Relaxed structures: LaPbO2Cl

In LaPbO2Cl, every La atom was replaced by Sc or Y. Each began in the structure of LaPbO2Cl, and the atoms and the lattice relaxed within its symmetry.

LaPbO2Cl (I4mm), relaxed in PBEsol (VASP):
{"group": "I4mm", "cell": {"a": 4.025, "c": 12.446}, "sites": [["Cl", "2a", 0, 0, 0.3068], ["La", "2a", 0, 0, 0.682], ["O", "4b", 0, 0.5, 0.0885], ["Pb", "2a", 0, 0, 0.9915]]}

LaPbO2Cl (I4mm), relaxed in r2SCAN (VASP):
{"group": "I4mm", "cell": {"a": 4.055, "c": 12.761}, "sites": [["Cl", "2a", 0, 0, 0.3051], ["La", "2a", 0, 0, 0.6804], ["O", "4b", 0, 0.5, 0.0889], ["Pb", "2a", 0, 0, 0.9941]]}

ScPbO2Cl (I4mm), unstable to distortion according to a learned potential, relaxed in PBEsol (VASP):
{"group": "I4mm", "cell": {"a": 3.759, "c": 12.251}, "sites": [["Cl", "2a", 0, 0, 0.3085], ["O", "4b", 0, 0.5, 0.098], ["Pb", "2a", 0, 0, 0.9859], ["Sc", "2a", 0, 0, 0.6668]]}

ScPbO2Cl (I4mm), unstable to distortion according to a learned potential, relaxed in r2SCAN (VASP):
{"group": "I4mm", "cell": {"a": 3.776, "c": 12.604}, "sites": [["Cl", "2a", 0, 0, 0.3048], ["O", "4b", 0, 0.5, 0.0982], ["Pb", "2a", 0, 0, 0.9897], ["Sc", "2a", 0, 0, 0.6663]]}

YPbO2Cl (I4mm), unstable to distortion according to a learned potential, relaxed in PBEsol (VASP):
{"group": "I4mm", "cell": {"a": 3.888, "c": 12.321}, "sites": [["Cl", "2a", 0, 0, 0.3047], ["O", "4b", 0, 0.5, 0.0932], ["Pb", "2a", 0, 0, 0.9897], ["Y", "2a", 0, 0, 0.6765]]}

YPbO2Cl (I4mm), unstable to distortion according to a learned potential, relaxed in r2SCAN (VASP):
{"group": "I4mm", "cell": {"a": 3.907, "c": 12.747}, "sites": [["Cl", "2a", 0, 0, 0.3012], ["O", "4b", 0, 0.5, 0.0938], ["Pb", "2a", 0, 0, 0.9937], ["Y", "2a", 0, 0, 0.6748]]}

YPbO2Cl (I4mm), held on the lattice of LaPbO2Cl, relaxed in HSE06 (VASP):
{"group": "I4mm", "cell": {"a": 4.046, "c": 13.204}, "sites": [["Cl", "2a", 0, 0, 0.2966], ["O", "4b", 0, 0.5, 0.0954], ["Pb", "2a", 0, 0, 0.0027], ["Y", "2a", 0, 0, 0.6673]]}

YPbO2Cl (I4mm), held on the lattice of LaPbO2Cl, relaxed in PBEsol (VASP):
{"group": "I4mm", "cell": {"a": 4.025, "c": 12.446}, "sites": [["Cl", "2a", 0, 0, 0.3045], ["O", "4b", 0, 0.5, 0.0941], ["Pb", "2a", 0, 0, 0.9943], ["Y", "2a", 0, 0, 0.6703]]}

YPbO2Cl (I4mm), held on the lattice of LaPbO2Cl, relaxed in r2SCAN (VASP):
{"group": "I4mm", "cell": {"a": 4.055, "c": 12.758}, "sites": [["Cl", "2a", 0, 0, 0.3019], ["O", "4b", 0, 0.5, 0.0945], ["Pb", "2a", 0, 0, 0.9974], ["Y", "2a", 0, 0, 0.669]]}
